Relaxed structures: amorphous La66Al29Si5 oxide

A learned potential made each cell by melting and quenching, and DFT then relaxed it at 0 K.

A cell of the glass, with its volume free (Al12La26O61Si2), relaxed in r2SCAN+rVV10:
101
Lattice="11.4719 0 0 0 11.4719 0 0 0 11.4719" pbc="T T T"
O 4.218 10.771 0.057
Al 7.872 10.253 0.178
O 0.629 2.867 0.335
O 8.32 4.129 0.524
O 2.846 6.038 0.547
La 5.237 5.719 0.613
La 10.779 0.993 0.722
O 9.68 6.465 0.825
La 0.457 5.041 1.093
Al 2.889 11.262 1.151
La 7.176 2.153 1.338
O 5.235 8.259 1.417
Si 8.819 5.285 1.595
La 11.004 8.626 1.631
O 2.058 9.746 1.575
O 7.217 10.504 1.778
O 5.657 3.815 1.951
O 9.286 1.777 2.262
O 7.465 5.877 2.319
O 0.832 6.939 2.427
O 10.911 10.919 2.442
O 3.195 0.739 2.559
O 9.94 4.71 2.632
La 3.075 7.679 2.593
O 5.075 6.242 3.176
O 9.154 8.751 3.233
O 1.065 4.155 3.258
La 6.811 8.075 3.257
O 6.664 1.375 3.439
Al 6.213 4.762 3.375
La 5.093 11.214 3.649
La 8.624 11.295 3.55
La 2.933 2.979 3.841
La 1.396 10.827 3.956
La 10.446 2.92 4.165
O 3.616 9.453 4.194
O 7.55 4.128 4.388
O 0.286 8.627 4.525
O 1.122 1.556 4.58
O 4.961 4.291 4.739
La 0.585 5.992 4.655
O 2.91 6.499 4.748
Al 10.036 8.794 4.707
O 6.889 10.006 4.769
Al 4.677 6.078 5.093
O 4.214 1.164 5.324
O 8.864 1.449 5.415
O 6.242 7.024 5.353
La 6.4 2.527 5.658
O 9.801 10.324 5.679
O 10.507 4.504 5.837
O 9.63 7.589 5.869
O 2.235 3.794 6.042
La 8.304 5.587 6.205
O 1.722 10.433 6.235
La 3.668 9.181 6.531
Al 9.581 0.409 6.602
La 2.336 1.365 6.868
Al 2.684 5.246 6.919
O 4.181 6.191 6.918
La 7.782 9.241 6.935
O 1.139 6.172 7.141
La 0.268 8.668 7.055
O 11.118 0.971 7.193
O 7.008 3.987 7.291
O 5.625 9.575 7.751
O 8.433 0.093 7.989
O 7.643 7.258 8.008
La 11.347 4.263 8.115
O 4.369 2.411 8.221
O 2.185 8.474 8.286
O 3.277 11.181 8.405
O 9.295 5.091 8.487
O 2.711 4.552 8.626
O 9.95 8.897 8.57
La 5.574 7.072 8.716
Al 11.177 1.155 8.903
La 5.339 0.096 9.121
O 1.161 2.092 9.123
Si 3.932 3.589 9.246
O 9.801 2.117 9.438
Al 8.455 0.99 9.542
La 7.444 4.014 9.473
O 5.064 4.686 9.704
O 11.234 11.155 9.846
O 6.906 1.751 9.868
La 2.086 6.632 9.863
La 9.218 6.893 9.954
O 0.104 5.618 10.079
Al 10.499 9.593 10.057
La 2.219 10.011 10.071
O 4.128 8.243 10.337
O 6.967 6.316 10.508
O 3.409 2.926 10.648
O 6.557 9.791 10.584
O 0.353 8.584 10.672
Al 1.854 2.196 10.765
O 8.635 0.306 11.157
O 9.313 9.262 11.329
Al 5.115 9.218 11.443
O 1.852 0.575 11.451

A cell of the glass, with its volume free (Al11La27O61Si2), relaxed in r2SCAN+rVV10:
101
Lattice="11.5665 0 0 0 11.5665 0 0 0 11.5665" pbc="T T T"
La 5.422 8.816 0.074
O 3.751 1.642 0.15
O 10.173 2.868 0.199
La 5.635 4.972 0.168
O 8.601 5.505 0.3
O 7.25 10.654 0.343
Al 11.429 9.302 0.431
La 2.437 11.43 0.49
O 3.212 7.472 0.668
O 6.382 2.88 0.926
O 3.68 4.188 0.905
O 1.048 4.212 0.996
O 9.916 9.934 1.145
O 11.485 0.794 1.358
Al 8.421 10.86 1.636
La 8.804 7.481 1.656
O 1.123 9.333 1.67
O 3.912 9.955 1.735
La 8.428 3.565 1.895
Al 2.755 8.65 1.876
O 6.225 7.74 2.134
O 8.324 0.958 2.192
La 2.596 5.697 2.34
O 10.521 5.895 2.433
La 4.337 2.528 2.589
O 2.448 0.96 2.701
La 0.413 2.777 2.706
O 5.007 5.39 2.755
O 7.597 5.782 3.127
O 8.127 9.879 3.103
O 5.596 0.417 3.164
Si 6.105 6.482 3.177
O 3.096 7.944 3.443
La 11.321 10.406 3.415
Al 7.103 1.228 3.482
O 2.482 3.676 3.584
O 6.819 2.939 3.729
O 9.784 3.193 3.854
La 5.078 9.69 3.857
Al 11.001 6.336 4.09
O 10.973 8.13 4.213
Al 2.058 0.553 4.384
O 0.351 1.124 4.437
O 1.097 5.904 4.45
O 1.719 10.391 4.576
O 5.838 7.107 4.667
Al 8.318 10.471 4.722
O 7.867 0.587 4.932
La 7.846 4.476 5.241
O 9.952 10.562 5.325
O 2.935 1.594 5.462
La 2.13 8.125 5.547
O 9.891 5.89 5.554
La 10.142 1.808 5.711
La 2.115 4.162 5.843
O 4.101 9.51 5.836
O 7.355 9.578 5.874
Al 5.169 6.524 6.181
O 3.455 6.171 6.376
La 9.972 8.399 6.412
O 11.458 3.774 6.649
O 6.027 5.059 6.621
O 7.996 2.868 6.935
Al 10.781 5.346 7.104
Al 3.274 1.449 7.157
O 0.161 6.879 7.184
La 7.231 0.468 7.259
O 4.961 0.961 7.437
Al 6.865 8.745 7.362
O 5.496 7.69 7.465
O 3.146 3.086 7.78
O 2.309 0.217 7.949
O 9.74 0.911 7.864
O 8.287 7.913 7.909
La 5.636 3.341 8.164
La 4.076 10.184 8.168
O 2.524 8.447 8.284
O 10.611 9.471 8.419
O 6.681 10.065 8.529
O 9.917 5.182 8.675
La 0.164 11.523 8.783
La 3.697 6.454 8.956
La 9.031 2.812 9.225
La 0.581 7.83 9.311
O 7.113 1.454 9.356
La 7.896 6.352 9.6
O 7.178 4.191 9.668
O 4.4 4.407 9.828
O 1.519 5.69 9.934
La 8.694 9.976 9.998
O 5.529 6.932 10.276
O 0.669 1.625 10.549
O 4.344 10.597 10.536
O 9.879 0.501 10.649
La 2.447 3.447 10.645
O 0.667 10.094 10.658
O 7.947 8.185 11.099
La 5.924 0.926 11.263
Si 10.912 1.4 11.529
La 11.027 5.327 11.514
O 10.902 7.712 11.46

A cell of the glass, with its volume free (Al12La26O61Si2), relaxed in r2SCAN+rVV10:
101
Lattice="11.5354 0 0 0 11.5354 0 0 0 11.5354" pbc="T T T"
O 4.251 2.665 0.033
Si 1.712 8.371 0.043
La 1.938 3.597 0.119
O 3.306 11.49 0.108
Al 7.656 1.091 0.332
La 5.292 10.011 0.351
O 0.122 1.978 0.807
O 0.334 8.805 0.816
La 11.018 6.262 0.873
O 3.087 8.745 0.881
O 8.585 5.206 0.983
Al 3.946 1.306 1.081
La 9.572 3.149 1.141
O 6.143 6.927 1.096
O 8.515 8.386 1.073
O 3.849 5.216 1.359
La 6.091 4.425 1.551
La 1.017 11.486 1.62
O 5.299 0.444 1.795
O 2.572 1.793 2.048
O 7.89 1.242 2.129
O 1.289 4.712 2.15
Al 7.134 7.936 2.112
O 10.327 10.825 2.186
O 6.016 9.248 2.608
Al 2.816 5.36 2.759
Al 6.354 1.095 3.032
O 5.611 2.638 3.346
O 10.651 6.352 3.322
La 10.33 8.715 3.283
O 10.324 3.151 3.361
O 8.013 7.658 3.641
La 3.66 8.916 3.574
O 6.237 5.54 3.651
La 1.29 2.82 3.797
O 2.892 6.749 3.853
O 0.427 0.634 4.003
La 9.594 0.694 3.999
O 3.417 4.219 3.977
Al 10.383 4.776 4.11
O 0.973 8.892 4.246
Al 7.664 6.133 4.438
O 6.761 0.39 4.585
Al 4.468 2.987 4.631
O 8.784 4.858 4.83
O 9.318 10.074 4.811
La 7.047 9.598 4.912
O 0.368 4.671 4.982
O 3.501 10.68 4.958
La 4.713 5.937 5.389
O 3.257 1.972 5.457
O 4.999 8.273 5.451
La 0.874 6.756 5.56
La 1.362 10.735 5.664
O 5.412 3.648 5.984
O 7.129 6.58 6.087
La 7.7 3.188 6.332
O 9.478 1.37 6.482
La 4.832 0.348 6.693
O 2.779 5.406 6.797
O 10.119 6.832 6.788
Al 8.459 6.379 7.234
O 1.244 8.764 7.241
O 6.664 10.386 7.222
O 0.037 3.313 7.265
O 0.849 0.716 7.399
La 2.29 2.961 7.449
Al 10.918 1.712 7.476
O 8.458 4.735 7.924
O 6.709 1.826 7.952
La 5.823 8.413 7.972
O 3.652 10.085 8.112
Si 2.515 5.87 8.345
O 3.831 1.554 8.44
O 0.931 6.158 8.426
Al 2.534 8.772 8.416
O 7.95 7.523 8.472
La 8.27 0.227 8.575
O 3.435 7.239 8.553
La 10.738 8.226 8.556
La 10.644 4.588 8.943
O 10.202 1.825 9.087
O 9.588 10.045 9.218
O 3.06 4.708 9.354
La 2.237 0.106 9.56
La 5.514 3.065 9.669
O 1.193 2.209 9.873
O 1.803 9.013 10.035
O 5.652 8.366 10.242
O 10.131 6.833 10.275
O 5.92 5.185 10.488
Al 11.14 1.453 10.617
La 7.757 6.718 10.756
O 0.232 11.33 10.866
O 7.141 11.196 10.999
La 4.203 6.616 11.086
O 11.1 4.305 11.183
O 9.37 1.061 11.336
O 7.11 2.681 11.443
O 1.701 6.746 11.415
La 9.67 10.165 11.532

A cell of the glass, with its volume free (Al11La27O61Si2), relaxed in r2SCAN+rVV10:
101
Lattice="11.564 0 0 0 11.564 0 0 0 11.564" pbc="T T T"
La 2.156 1.758 0.121
O 0.832 3.919 0.071
La 8.394 5.678 0.177
O 5.245 7.599 0.195
O 1.697 10.987 0.195
O 10.877 6.665 0.311
La 3.358 9.218 0.448
Al 5.958 3.437 0.475
O 4.686 11.233 0.496
O 4.205 3.596 0.563
O 6.457 1.774 0.729
La 8.951 1.596 0.844
O 7.677 11.028 1.339
Al 6.057 0.186 1.42
Al 11.269 3.578 1.385
O 9.521 3.844 1.384
O 6.659 4.578 1.603
O 11.358 1.822 1.654
La 1.319 6.295 1.677
La 0.204 10.715 1.986
O 9.734 9.205 2.103
O 1.455 8.758 2.225
Al 3.828 3.693 2.299
La 5.6 6.796 2.329
O 8.37 6.583 2.386
O 2.751 2.271 2.474
O 4.059 8.576 2.638
O 0.517 4.436 2.662
O 3.51 5.41 2.678
Al 9.664 7.625 2.941
O 5.623 11.271 3.07
O 11.188 6.883 3.409
O 8.178 1.731 3.473
La 7.989 4.345 3.519
La 8.079 10.272 3.539
O 4.955 3.265 3.597
Al 4.882 9.737 3.625
O 0.63 0.258 3.992
La 0.837 2.553 4.01
O 6.343 8.84 3.963
La 4.103 1.205 4.341
La 2.067 8.343 4.398
O 6.303 5.655 4.474
O 8.955 8.183 4.486
O 10.452 4.334 4.741
O 3.659 10.291 4.743
Al 11.457 5.796 4.79
Si 7.937 1.512 5.066
O 1.638 5.869 5.126
O 11.533 9.275 5.125
La 4.078 4.861 5.214
O 2.771 2.776 5.432
O 8.662 0.103 5.508
O 6.352 1.453 5.475
Al 10.221 8.283 5.703
O 4.031 7.368 5.775
O 8.518 2.794 5.897
La 6.609 7.457 5.954
Al 10.178 3.39 6.185
O 10.837 6.723 6.202
La 11.276 11.331 6.162
O 11.437 2.176 6.285
O 9.238 8.875 7.039
O 4.329 0.675 7.105
Al 5.65 1.822 7.082
La 3.745 9.817 7.122
O 5.148 3.482 7.371
O 6.072 9.265 7.422
O 1.635 11.326 7.41
O 9.971 4.31 7.602
La 1.983 6.489 7.621
La 2.288 1.966 7.664
O 7.297 6.186 7.805
O 1.775 8.688 7.774
La 7.995 10.719 7.831
O 6.839 1.344 8.277
La 9.483 6.795 8.361
O 2.031 4.215 8.456
O 10.279 11.259 8.507
La 7.821 3.667 8.554
O 4.076 6.438 8.769
O 0.184 6.315 9.324
La 1.083 10.192 9.419
La 11.366 3.888 9.53
La 4.183 4.324 9.531
La 5.874 7.874 9.516
O 3.835 9.912 9.58
O 0.593 1.453 9.707
Al 10.502 0.81 9.84
O 3.559 1.93 9.778
La 5.205 0.218 9.861
O 9.28 4.942 9.896
O 7.144 10.288 9.937
O 9.417 2.166 10.059
O 10.861 8.646 10.067
O 8.084 7.549 10.311
O 6.467 4.051 10.469
Si 0.105 7.331 10.61
O 1.62 7.721 11.061
La 8.861 9.491 11.328
O 10.261 11.425 11.349

A cell of the glass, with its volume free (Al12La26O61Si2), relaxed in r2SCAN+rVV10:
101
Lattice="11.5399 0 0 0 11.5399 0 0 0 11.5399" pbc="T T T"
La 2.68 6.095 0.107
O 6.858 0.105 0.423
La 4.466 0.244 0.498
Al 7.192 1.809 0.459
O 0.649 5.158 0.634
O 5.572 2.572 0.703
O 10.083 0.241 0.901
O 6.398 8.629 0.932
La 8.702 9.928 0.869
La 0.812 10.622 0.917
Al 4.033 3.412 1.004
La 0.771 2.988 1.127
La 6.812 6.101 1.429
O 4.481 5.044 1.482
O 3.018 2.27 1.847
O 8.045 2.339 1.816
La 11.006 6.732 1.865
O 10.709 9.109 2.051
O 2.444 6.677 2.519
O 8.901 5.877 2.557
O 2.252 9.39 2.591
O 0.594 0.458 2.942
O 4.717 0.114 2.961
La 5.037 9.245 3
La 9.845 1.627 3.07
O 6.523 4.69 3.27
La 6.154 2.381 3.414
O 11.345 3.581 3.376
Si 2.216 8.005 3.446
O 6.091 7.266 3.477
Al 8.22 4.853 3.817
O 9.135 11.081 3.904
La 2.667 1.089 3.992
La 4.308 5.619 3.973
O 8.417 3.18 4.249
O 0.76 7.746 4.177
La 11.217 9.969 4.175
O 4.199 3.313 4.477
O 3.484 8.041 4.503
O 6.14 9.627 4.999
Al 0.035 3.449 5.136
O 2.212 10.624 5.311
O 1.63 2.802 5.369
O 8.335 5.524 5.438
O 6.716 1.629 5.519
O 10.391 2.187 5.664
La 7.603 7.677 5.675
O 9.943 8.466 5.821
La 7.777 11.118 5.777
Al 3.153 3.313 6.1
O 3.317 5.172 6.202
O 3.814 1.659 6.444
O 11.25 4.656 6.426
La 0.241 6.979 6.443
La 4.263 9.879 6.428
La 8.303 3.451 6.57
O 11.341 11.198 6.559
Al 5.494 1.603 6.802
Al 1.385 10.523 6.829
Al 10.684 1.197 7.042
O 5.78 11.467 7.277
O 0.999 8.919 7.397
O 7.816 9.37 7.49
O 6.701 6.611 7.623
O 9.115 0.688 7.725
O 6.22 2.882 7.772
Al 2.994 5.254 7.934
O 2.714 3.507 8.045
La 10.003 9.676 8.033
O 4.208 8.3 8.06
O 2.532 10.951 8.067
O 0.06 1.913 8.351
O 1.535 6.055 8.458
Al 5.303 7.057 8.565
O 9.116 4.424 8.745
La 0.049 4.252 8.799
O 10.496 7.417 8.882
O 4.32 5.67 9.023
La 2.466 1.396 9.262
La 6.862 11.413 9.336
La 8.326 6.672 9.381
La 2.4 9.069 9.579
La 5.397 3.575 9.759
O 4.754 1.345 9.884
O 6.144 7.472 10.124
O 11.398 9.844 10.134
O 8.753 10.401 10.152
La 10.266 0.92 10.268
O 7.81 2.2 10.38
Al 8.734 3.73 10.359
O 5.317 10.004 10.385
Al 11.003 8.118 10.477
O 10.346 3.292 10.863
O 7.545 4.917 10.903
O 3.148 3.687 11.042
O 2.66 10.838 11.011
O 0.878 1.312 11.084
Si 5.46 8.587 11.118
O 0.971 7.78 11.294
O 9.581 7.62 11.438
O 3.978 8.071 11.497

A cell of the glass, with its volume free (Al12La26O61Si2), relaxed in r2SCAN+rVV10:
101
Lattice="11.4849 0 0 0 11.4849 0 0 0 11.4849" pbc="T T T"
Al 10.909 0.077 0.176
La 7.468 6.695 0.302
La 2.543 6.955 0.33
O 9.235 8.389 0.447
O 0.882 1 0.529
La 5.326 3.871 0.643
Al 10.635 7.265 0.717
O 5.94 8.754 0.696
La 3.115 11.259 0.707
O 9.754 5.747 0.802
O 7.285 2.377 1.073
O 1.744 3.397 1.262
O 7.613 10.795 1.453
O 10.388 3.013 1.596
Al 0.497 2.288 1.699
O 3.87 5.72 1.659
Si 6.269 9.909 1.813
O 10.456 11.239 1.865
O 6.583 5.545 2.018
O 11.273 8.137 2.108
O 4.994 10.883 2.124
O 0.937 5.833 2.402
La 8.592 1.482 2.616
O 2.661 8.057 2.633
O 4.807 3.232 2.776
La 9.247 9.307 2.849
O 1.994 11.093 2.774
La 10.3 4.848 3.105
Al 1.064 7.416 3.112
Al 0.286 11.321 3.075
La 4.88 7.209 3.222
O 6.623 9.044 3.177
La 2.664 4.36 3.276
O 0.322 1.598 3.409
O 8.97 6.814 3.488
La 4.78 1.189 3.852
La 6.532 4.474 4.13
O 8.554 3.265 4.192
O 11.142 10.196 4.234
O 7.211 0.448 4.346
La 2.486 9.667 4.543
O 0.427 4.037 4.669
O 4.209 5.355 4.773
O 1.089 7.577 4.865
O 2.653 2.243 5.046
Al 0.877 2.354 4.969
Si 8.479 7.132 5.007
O 8.616 8.772 5.147
O 4.265 8.299 5.208
O 6.953 6.642 5.286
O 5.739 2.606 5.434
O 4.195 11.094 5.4
La 6.182 9.742 5.596
O 9.45 6.47 6.149
La 7.73 1.779 6.243
La 10.854 8.851 6.276
O 0.126 1.929 6.5
O 1.381 9.958 6.709
La 4.285 3.815 6.842
La 2.847 7.006 6.769
La 11.416 4.466 7.143
La 2.748 0.405 7.176
O 2.14 4.839 7.221
O 7.008 11.365 7.319
O 6.937 4.056 7.406
O 9.666 10.467 7.6
O 4.834 5.905 7.69
O 6.957 8.712 7.701
La 7.516 6.394 7.933
O 0.506 7.409 7.96
Al 8.007 10.116 8.063
O 3.646 10.037 8.276
La 10.763 0.925 8.539
O 3.707 2.105 8.53
O 8.62 2.314 8.774
O 10.128 5.373 8.887
Al 7.296 3.452 8.996
O 1.422 0.335 9.17
Al 10.852 6.91 9.206
O 9.427 7.94 9.207
La 1.59 9.385 9.229
O 0.07 3.133 9.264
O 3.243 7.393 9.336
Al 4.442 6.109 9.381
La 5.201 9.2 9.67
Al 4.687 1.51 9.847
O 6.081 2.534 9.832
O 7.987 10.135 9.853
O 5.941 6.841 9.979
O 7.667 4.713 10.183
La 2.082 3.04 10.318
O 3.732 4.861 10.386
Al 9.411 9.241 10.38
O 5.236 11.426 10.359
O 10.886 10.199 10.548
La 7.484 0.771 10.824
La 9.81 3.791 10.762
O 0.213 7.16 10.783
O 9.796 1.188 10.929
O 2.891 9.285 11.188
O 3.856 1.947 11.343
